Relaxed point defects in In2AlSb3 (I-4m2)

Each is one defect in a periodic cell, named by the atoms that it adds and removes. Nearby atoms may have rearranged, and its site needn't be the most stable one. Unless it was free, the lattice is the bulk crystal's, which may come from another functional.

One interstitial Ag atom (AgAl25In50Sb75, charge +1), relaxed in r2SCAN+rVV10:
151
Lattice="-11.297 -11.297 -9.607 -11.297 11.297 -9.607 11.297 -11.297 -9.607" pbc="T T T"
In -9.032 -13.553 -25.682
In -13.546 -9.037 -25.685
In -9.037 -9.038 -25.68
Sb -6.777 -13.563 -24.02
Sb -11.296 -9.039 -24.02
Sb -6.781 -9.043 -24.019
In -6.779 -11.304 -22.361
In -15.814 -6.764 -22.356
In -11.304 -6.78 -22.358
In -6.781 -6.782 -22.366
Sb -4.521 -15.822 -20.68
Sb -9.039 -11.302 -20.687
Sb -4.52 -11.306 -20.684
Sb -13.556 -6.779 -20.678
Sb -9.037 -6.789 -20.686
Sb -4.522 -6.793 -20.686
Sb -18.068 -2.256 -20.679
Sb -13.554 -2.259 -20.681
Sb -9.038 -2.251 -20.691
Sb -4.522 -2.258 -20.681
Al -9.104 -4.515 -19.261
Al -4.516 -13.561 -19.218
Al -13.55 -9.028 -19.206
Al -9.044 -9.045 -19.219
Al -4.518 -9.047 -19.226
Al -18.05 -4.517 -19.222
Al -13.558 -4.516 -19.218
Al -4.507 -4.527 -19.247
Al -18.071 0 -19.211
Al -13.551 -0.004 -19.21
Sb -2.26 -18.076 -17.754
Sb -6.778 -13.564 -17.757
Sb -2.261 -13.561 -17.75
Sb -6.777 -9.057 -17.766
Sb -2.262 -9.055 -17.766
Sb -6.819 -4.53 -17.781
Sb -2.176 -4.533 -17.825
Sb -15.814 0.001 -17.751
Sb -6.777 0.002 -17.759
Sb -2.262 0.001 -17.76
Sb -11.293 -9.042 -17.743
Sb -15.808 -4.52 -17.748
Sb -11.311 -4.521 -17.74
Sb -20.333 0.001 -17.749
Sb -11.293 0 -17.747
In -2.261 -15.82 -16.074
In 2.255 -15.818 -16.072
In -6.788 -11.311 -16.08
In -2.253 -11.306 -16.075
In 2.261 -11.299 -16.069
In -11.309 -6.788 -16.07
In -6.82 -6.825 -16.07
In -2.233 -6.815 -16.082
In 2.26 -6.785 -16.071
Ag -4.441 -4.47 -16.115
In -15.817 -2.26 -16.075
In -11.308 -2.256 -16.073
In -6.809 -2.234 -16.064
In -2.237 -2.244 -16.078
In -15.819 2.257 -16.072
In -11.303 2.26 -16.071
In -6.788 2.258 -16.078
Sb -4.519 -15.811 -14.416
Sb -0.003 -15.822 -14.412
Sb 4.514 -15.82 -14.413
Sb -9.038 -11.3 -14.417
Sb -4.522 -11.306 -14.428
Sb 0 -11.296 -14.413
Sb 4.522 -11.296 -14.411
Sb -13.565 -6.785 -14.408
Sb -9.057 -6.78 -14.397
Sb -4.528 -6.819 -14.381
Sb 0.003 -6.769 -14.405
Sb 4.516 -6.78 -14.411
Sb -13.562 -2.266 -14.41
Sb -9.054 -2.272 -14.402
Sb 0.006 -2.272 -14.409
Sb -4.525 -2.188 -14.355
Sb -13.56 2.254 -14.411
Sb -9.04 2.253 -14.415
Sb -4.517 2.286 -14.431
In -9.021 -13.56 -12.76
In -4.516 -13.558 -12.751
In -0.008 -13.56 -12.759
In 4.519 -13.56 -12.759
In -9.048 -9.05 -12.751
In 0.006 -9.04 -12.756
In 4.518 -9.039 -12.751
In -13.559 -0.007 -12.752
In -9.047 -0.002 -12.755
In 0.002 -0.002 -12.759
In -13.56 4.516 -12.757
In -9.026 4.514 -12.76
In -4.514 -9.118 -12.693
In -13.561 -4.525 -12.749
In -9.049 -4.524 -12.737
In -4.528 -4.511 -12.711
In 0.005 -4.519 -12.736
In 4.517 -4.522 -12.75
In -4.514 0.116 -12.678
Sb -11.3 -9.039 -11.07
Sb -6.795 -9.033 -11.066
Sb -2.238 -9.036 -11.062
Sb 2.26 -9.036 -11.075
Sb 6.776 -9.04 -11.073
Sb -11.304 -4.52 -11.067
Sb -6.794 -4.517 -11.059
Sb -2.253 -4.518 -11.066
Sb 2.264 -4.52 -11.067
Sb -11.3 -0.002 -11.075
Sb -6.797 -0.002 -11.061
Sb -2.235 0 -11.055
Sb -11.291 4.505 -11.089
Sb -6.775 4.517 -11.074
Sb -11.29 9.053 -11.093
Al -11.18 6.784 -9.68
Al -11.288 -11.294 -9.607
Al 2.256 -11.292 -9.611
Al 6.779 -11.295 -9.614
Al -11.295 -6.778 -9.606
Al -6.777 -6.775 -9.598
Al -2.26 -6.774 -9.599
Al 2.26 -6.778 -9.606
Al 6.779 -6.78 -9.609
Al -11.297 -2.257 -9.606
Al -6.777 -2.257 -9.593
Al -2.259 -2.26 -9.596
Al 2.259 -2.257 -9.608
Al -11.287 2.257 -9.609
Al -6.778 2.267 -9.602
Sb -9.039 -6.779 -8.142
Sb -4.52 -6.778 -8.14
Sb -0.001 -6.778 -8.141
Sb 4.519 -6.781 -8.146
Sb -9.041 -2.259 -8.138
Sb -4.518 -2.258 -8.137
Sb 0.001 -2.262 -8.14
Sb -9.038 2.259 -8.138
Sb -4.517 2.261 -8.145
Sb -9 6.776 -8.135
In -4.523 -4.52 -6.465
In 0 -4.522 -6.464
In 4.52 -4.524 -6.47
In -4.519 0.004 -6.465
In -0.007 -0.007 -6.462
In -4.524 4.517 -6.465
Sb -2.262 -4.523 -4.807
Sb 2.263 -4.523 -4.808
Sb -2.263 -0.003 -4.8
In -2.266 -2.268 -3.15
In -2.262 2.255 -3.14

One interstitial Ag atom (AgAl25In50Sb75, atomic moments summing to 0.4 μB), loosely relaxed in r2SCAN+rVV10:
151
Lattice="-11.297 -11.297 -9.607 -11.297 11.297 -9.607 11.297 -11.297 -9.607" pbc="T T T"
In -8.967 -13.551 -25.69
In -13.56 -9.026 -25.666
In -9.028 -9.026 -25.674
Sb -6.739 -13.547 -24.003
Sb -11.294 -9.028 -24.017
Sb -6.776 -9.017 -24.004
In -6.769 -11.28 -22.351
In -15.815 -6.772 -22.355
In -11.296 -6.768 -22.359
In -6.769 -15.811 -22.349
In -11.274 -11.247 -22.308
In -6.76 -6.761 -22.332
Sb -4.521 -2.235 -20.752
Sb -4.512 -15.801 -20.672
Sb -9.011 -11.28 -20.65
Sb -4.512 -11.278 -20.672
Sb -13.555 -6.77 -20.682
Sb -9.038 -6.77 -20.683
Sb -18.068 -2.255 -20.678
Sb -13.555 -2.258 -20.682
Sb -9.042 -2.259 -20.684
Sb -4.512 -6.74 -20.641
Al -4.512 -18.05 -19.211
Al -0.001 -18.081 -19.211
Al 0.003 -13.552 -19.206
Al -9.03 -13.549 -19.2
Al -4.513 -13.538 -19.216
Al -13.553 -9.026 -19.218
Al -9.024 -9.013 -19.2
Al -4.511 -9.016 -19.216
Al -0.001 -9.022 -19.209
Al -18.061 -4.511 -19.215
Al -13.562 -4.511 -19.214
Al -9.065 -4.517 -19.222
Al -4.512 -4.433 -19.178
Sb -11.294 -9.019 -17.753
Sb -11.311 -4.512 -17.75
Sb -6.794 0.008 -17.754
Sb -2.257 -18.071 -17.745
Sb -2.26 -13.551 -17.746
Sb -6.768 -13.549 -17.745
Sb -6.766 -9.027 -17.743
Sb -2.258 -9.035 -17.745
Sb -15.813 -4.514 -17.748
Sb -6.816 -4.524 -17.748
Sb -2.205 -4.516 -17.728
Sb -20.317 0.01 -17.746
Sb -15.811 0.01 -17.749
Sb -11.306 0.011 -17.749
Sb -2.227 0.004 -17.734
Ag -4.405 -2.16 -17.588
In -6.772 -15.811 -16.073
In -2.261 -15.812 -16.073
In 2.257 -15.818 -16.078
In -11.291 -11.279 -16.08
In -6.773 -11.29 -16.073
In -2.26 -11.293 -16.071
In 2.254 -11.281 -16.082
In -15.815 -6.773 -16.071
In -11.299 -6.768 -16.068
In -6.78 -6.779 -16.061
In -2.252 -6.787 -16.059
In 2.269 -6.772 -16.07
In -15.79 -2.253 -16.073
In -11.309 -2.252 -16.081
In -15.818 2.266 -16.065
In -11.304 2.268 -16.067
In -6.776 2.262 -16.065
In -6.865 -2.269 -16.028
In -2.067 -2.273 -15.962
Sb -4.518 -15.814 -14.411
Sb -0.001 -15.811 -14.415
Sb 4.518 -15.825 -14.421
Sb -9.035 -11.293 -14.415
Sb -4.519 -11.297 -14.411
Sb 0 -11.289 -14.414
Sb 4.515 -11.275 -14.426
Sb -13.558 -6.768 -14.408
Sb -9.04 -6.778 -14.404
Sb -4.516 -6.778 -14.408
Sb 0.009 -6.772 -14.405
Sb 4.523 -6.77 -14.405
Sb -9.094 -2.252 -14.358
Sb -4.492 -2.266 -14.431
Sb -13.546 -2.249 -14.4
Sb -13.56 2.278 -14.401
Sb -9.039 2.265 -14.411
Sb -4.521 2.262 -14.403
Sb 0.151 -2.248 -14.308
In -9.026 -13.552 -12.755
In -4.516 -13.555 -12.751
In -0.004 -13.549 -12.756
In 4.487 -13.548 -12.789
In -4.517 -9.04 -12.75
In 0.006 -9.033 -12.75
In -4.514 -4.521 -12.752
In -4.514 -0.005 -12.757
In -9.033 4.526 -12.754
In -13.551 -9.027 -12.75
In -9.035 -9.04 -12.747
In 4.523 -9.03 -12.747
In -13.552 -4.511 -12.744
In -9.043 -4.534 -12.728
In 0.022 -4.547 -12.703
In -13.555 0.016 -12.746
In -9.046 0.027 -12.726
In -13.567 4.535 -12.733
Sb -11.293 -9.044 -11.071
Sb -6.773 -9.038 -11.072
Sb -2.256 -9.036 -11.077
Sb 2.264 -9.036 -11.073
Sb 6.785 -9 -11.073
Sb -11.3 -4.521 -11.057
Sb -6.771 -4.519 -11.071
Sb -2.26 -4.516 -11.064
Sb -11.304 0.01 -11.055
Sb -6.771 0.003 -11.073
Sb -2.261 0.004 -11.068
Sb -11.289 4.524 -11.079
Sb -6.775 4.526 -11.075
Sb -11.287 9.036 -11.08
Sb 2.285 -4.523 -11.045
Al -11.27 -11.302 -9.612
Al -6.766 -11.293 -9.606
Al -2.26 -11.294 -9.61
Al 2.242 -11.294 -9.616
Al 6.784 -11.279 -9.642
Al -6.773 -6.778 -9.609
Al -2.258 -6.779 -9.607
Al 2.275 -6.785 -9.594
Al -6.778 -2.255 -9.61
Al -2.251 -2.253 -9.604
Al -6.773 2.268 -9.613
Al -11.261 6.781 -9.615
Sb -9.037 -6.776 -8.15
Sb -4.518 -6.774 -8.142
Sb 0.003 -6.779 -8.148
Sb 4.53 -6.777 -8.133
Sb -9.033 -2.254 -8.139
Sb -4.517 -2.251 -8.15
Sb 0.002 -2.253 -8.136
Sb -9.035 2.274 -8.149
Sb -4.516 2.269 -8.148
Sb -9.015 6.782 -8.145
In -4.518 -4.51 -6.472
In 0.007 -4.522 -6.47
In -4.517 0.007 -6.472
Sb -2.255 -4.524 -4.816
Sb 2.265 -4.514 -4.809
Sb -2.255 0.02 -4.815
In -2.233 -2.253 -3.176
